Relaxed structures: P21/c MoO2(10-1) on F-43m ZnTe(110)

4 cells of MoO2(10-1) on 4 of ZnTe(110), with [111] along [1-1-2]; the film is strained by +1.3% and −4.6% in the plane and +2.4% along its normal. The learned potential PET-MAD placed the film on the substrate, for up to three pairs of terminations. DFT then relaxed up to 6 Å on each side of the interface, with the rest of the substrate held and the rest of the film rigid, and the same atoms of each slab alone.

The strained slab of P21/c MoO2(10-1) alone (40 Mo and 80 O atoms), relaxed in r2SCAN+rVV10:
120
Lattice="4.303 6.0853 0 -12.909 6.0853 0 0 0 25.92" pbc="T T F"
O -3.62 2.2 6.677
O 1.758 3.721 6.677
O -10.075 5.242 6.677
O -4.696 6.764 6.677
O -0.777 1.961 7.144
O -7.231 5.003 7.144
O -1.853 6.525 7.144
O -8.307 9.568 7.144
Mo 0.455 3.188 7.904
Mo -5.999 6.231 7.904
Mo -0.621 7.752 7.904
Mo -7.075 10.795 7.905
Mo -2.382 2.304 8.125
Mo -8.836 5.346 8.125
Mo -3.458 6.868 8.125
Mo -9.912 9.91 8.125
O -1.263 3.824 8.823
O -7.717 6.867 8.823
O -2.339 8.388 8.823
O -8.793 11.431 8.823
O -3.996 3.105 9.015
O 1.382 4.626 9.015
O -10.451 6.148 9.015
O -5.072 7.669 9.015
O 0.621 2.005 9.42
O -5.834 5.048 9.42
O -0.455 6.569 9.42
O -6.91 9.612 9.42
O -2.133 1.065 9.53
O -8.587 4.108 9.53
O -3.208 5.629 9.53
O -9.663 8.672 9.53
Mo -0.334 0.538 10.429
Mo -6.788 3.581 10.429
Mo -1.409 5.102 10.429
Mo -7.864 8.145 10.429
Mo -4.423 4.274 10.547
Mo 0.956 5.795 10.547
Mo -10.878 7.316 10.547
Mo -5.499 8.838 10.547
O -2.632 3.731 11.384
O 2.747 5.252 11.384
O -9.086 6.774 11.384
O -3.708 8.295 11.384
O -5.381 2.834 11.571
O -0.002 4.355 11.571
O -11.835 5.877 11.572
O -6.457 7.398 11.572
O -0.761 1.718 11.871
O -7.216 4.761 11.871
O -1.837 6.282 11.871
O -8.292 9.325 11.871
O -4.614 5.589 12.033
O 0.765 7.11 12.033
O -11.068 8.631 12.033
O -5.689 10.153 12.033
Mo -2.283 2.473 12.881
Mo -8.738 5.516 12.881
Mo -3.359 7.037 12.881
Mo -9.813 10.079 12.881
Mo 0.121 3.052 13.042
Mo -6.334 6.095 13.042
Mo -0.955 7.616 13.042
Mo -7.409 10.659 13.042
O -4.003 2.948 13.922
O 1.375 4.47 13.922
O -10.458 5.991 13.922
O -5.079 7.512 13.922
O -1.386 3.777 14.085
O -7.841 6.819 14.085
O -2.462 8.341 14.085
O -8.916 11.383 14.085
O -2.151 1.156 14.349
O -8.605 4.198 14.349
O -3.226 5.72 14.349
O -9.681 8.762 14.349
O 0.473 1.78 14.518
O -5.982 4.823 14.518
O -0.603 6.344 14.518
O -7.058 9.387 14.518
Mo -4.195 4.283 15.36
Mo 1.184 5.805 15.36
Mo -10.649 7.326 15.36
Mo -5.271 8.847 15.36
Mo -0.74 0.43 15.493
Mo -7.194 3.473 15.493
Mo -1.816 4.994 15.493
Mo -8.27 8.037 15.493
O -5.398 2.943 16.423
O -0.019 4.464 16.423
O -11.852 5.986 16.423
O -6.474 7.507 16.423
O -2.785 3.567 16.547
O 2.593 5.088 16.547
O -9.24 6.609 16.547
O -3.861 8.13 16.547
O -4.6 5.471 16.895
O 0.779 6.992 16.895
O -11.054 8.513 16.895
O -5.675 10.035 16.895
O -0.867 1.681 17.102
O -7.322 4.724 17.102
O -1.943 6.245 17.102
O -8.398 9.288 17.102
Mo 0.262 3.218 17.793
Mo -6.193 6.26 17.793
Mo -0.814 7.782 17.793
Mo -7.268 10.824 17.793
Mo -2.606 2.333 17.957
Mo -9.06 5.376 17.957
Mo -3.682 6.897 17.957
Mo -10.136 9.94 17.957
O -1.32 3.405 18.883
O -7.774 6.448 18.883
O -2.395 7.969 18.883
O -8.85 11.012 18.883
O -3.948 2.042 19.262
O 1.431 3.564 19.262
O -10.403 5.085 19.262
O -5.024 6.606 19.262
